Relaxed structures: P-6m2 NbN(10-11) on R-3m LaCuO2(01-12)

4 cells of NbN(10-11) on 2 of LaCuO2(01-12), with [1-210] along [01-1-1]; the film is strained by +2.7% and −0.3% in the plane and −0.5% along its normal. The learned potential PET-MAD placed the film on the substrate, for up to three pairs of terminations. DFT then relaxed up to 6 Å on each side of the interface, with the rest of the substrate held and the rest of the film rigid, and the same atoms of each slab alone.

The interface (12 Cu, 12 La, 28 N, 28 Nb and 24 O atoms), relaxed in r2SCAN+rVV10:
104
Lattice="0 6.0539 0 -7.6638 0 0 0 0 43.2" pbc="T T F"
O -7.66 4.649 6.641
O -3.828 4.649 6.641
La -5.744 5.849 7.125
La -1.912 5.849 7.125
Cu -7.657 2.964 7.216
Cu -3.825 2.964 7.216
O -7.659 1.242 7.72
O -3.827 1.242 7.72
O -5.743 5.856 9.475
O -1.911 5.856 9.475
La -3.832 1.182 10.119
La 0 1.182 10.119
Cu -5.744 4.185 10.145
Cu -1.912 4.185 10.145
O -5.747 2.508 10.79
O -1.915 2.508 10.79
O -3.832 1.064 12.553
O 0 1.064 12.553
La -5.748 2.416 13.21
La -1.916 2.416 13.21
Cu -3.832 5.443 13.21
Cu 0 5.443 13.21
O -3.832 3.768 13.868
O 0 3.768 13.868
O -5.748 2.276 15.642
O -1.916 2.276 15.642
Cu -5.748 0.602 16.299
Cu -1.916 0.602 16.299
La -3.832 3.629 16.299
La 0 3.629 16.299
O -5.748 4.981 16.957
O -1.916 4.981 16.957
O -0.001 3.528 18.742
O -3.833 3.503 18.757
La -1.914 4.97 19.334
Cu -7.655 1.871 19.441
La -5.75 4.856 19.419
Cu -3.845 1.858 19.504
O -7.632 0.203 20.112
O -3.861 0.186 20.192
O -1.89 4.543 21.595
O -5.77 4.65 21.872
Cu -1.895 2.933 22.406
La -3.766 5.794 22.548
La -0.014 5.973 22.517
Cu -5.578 3.044 22.716
O -5.688 1.207 23.131
O -1.825 1.365 23.347
Nb -5.761 1.783 25.08
Nb -2.006 3.302 25.081
Nb -5.781 4.635 25.133
Nb -1.978 0.248 25.157
N -7.468 0.183 25.375
N -3.625 4.794 25.401
N -3.654 1.761 25.478
N -7.438 3.227 25.48
Nb -4.121 0.221 26.978
Nb -0.27 1.729 26.955
Nb -4.104 3.246 26.986
Nb -0.282 4.749 26.96
N -1.928 0.21 27.308
N -5.756 1.721 27.306
N -1.912 3.246 27.271
N -5.753 4.738 27.291
Nb -6.264 0.214 28.874
Nb -2.424 1.722 28.877
Nb -6.262 3.235 28.882
Nb -2.428 4.753 28.881
N -4.061 0.214 29.195
N -0.232 1.724 29.189
N -4.062 3.237 29.197
N -0.233 4.748 29.19
Nb -0.748 0.209 30.768
Nb -4.58 1.722 30.768
Nb -0.748 3.236 30.768
Nb -4.58 4.749 30.768
N -6.21 0.209 31.092
N -2.378 1.723 31.092
N -6.21 3.236 31.092
N -2.378 4.75 31.092
Nb -2.896 0.207 32.665
Nb -6.728 1.72 32.665
Nb -2.896 3.234 32.665
Nb -6.728 4.747 32.665
N -0.69 0.208 32.983
N -4.522 1.722 32.983
N -0.69 3.235 32.983
N -4.522 4.748 32.983
Nb -5.029 0.207 34.583
Nb -1.198 1.72 34.583
Nb -5.029 3.234 34.583
Nb -1.198 4.747 34.583
N -2.841 0.205 34.886
N -6.672 1.719 34.886
N -2.841 3.232 34.886
N -6.672 4.746 34.886
Nb -7.252 0.205 36.449
Nb -3.42 1.718 36.449
Nb -7.252 3.232 36.449
Nb -3.42 4.745 36.449
N -4.864 0.207 36.701
N -1.032 1.72 36.701
N -4.864 3.234 36.701
N -1.032 4.747 36.701

The strained slab of P-6m2 NbN(10-11) alone (28 N and 28 Nb atoms), relaxed in r2SCAN+rVV10:
56
Lattice="0 6.0539 0 -7.6638 0 0 0 0 25.6" pbc="T T F"
Nb -1.945 0.131 7
Nb -5.776 1.645 7
Nb -1.945 3.158 7
Nb -5.777 4.672 7
N -7.481 0.131 7.333
N -3.649 1.645 7.332
N -7.481 3.158 7.332
N -3.649 4.672 7.332
Nb -4.12 0.131 8.845
Nb -0.288 1.645 8.845
Nb -4.12 3.158 8.845
Nb -0.288 4.671 8.845
N -1.935 0.131 9.155
N -5.767 1.645 9.155
N -1.935 3.158 9.155
N -5.767 4.671 9.155
Nb -6.263 0.131 10.753
Nb -2.431 1.645 10.753
Nb -6.263 3.158 10.753
Nb -2.431 4.671 10.753
N -4.068 0.131 11.07
N -0.236 1.645 11.07
N -4.068 3.158 11.07
N -0.236 4.671 11.07
Nb -0.753 0.131 12.643
Nb -4.585 1.644 12.643
Nb -0.753 3.158 12.643
Nb -4.585 4.671 12.643
N -6.215 0.131 12.967
N -2.383 1.645 12.967
N -6.215 3.158 12.967
N -2.383 4.672 12.967
Nb -2.901 0.129 14.54
Nb -6.733 1.642 14.54
Nb -2.901 3.156 14.54
Nb -6.733 4.669 14.54
N -0.695 0.13 14.858
N -4.526 1.644 14.858
N -0.695 3.157 14.858
N -4.526 4.67 14.858
Nb -5.034 0.129 16.458
Nb -1.202 1.642 16.458
Nb -5.034 3.156 16.458
Nb -1.202 4.669 16.458
N -2.845 0.127 16.761
N -6.677 1.641 16.761
N -2.845 3.154 16.761
N -6.677 4.668 16.761
Nb -7.256 0.127 18.323
Nb -3.425 1.64 18.323
Nb -7.256 3.154 18.323
Nb -3.425 4.667 18.323
N -4.869 0.129 18.576
N -1.037 1.642 18.576
N -4.869 3.156 18.576
N -1.037 4.669 18.576
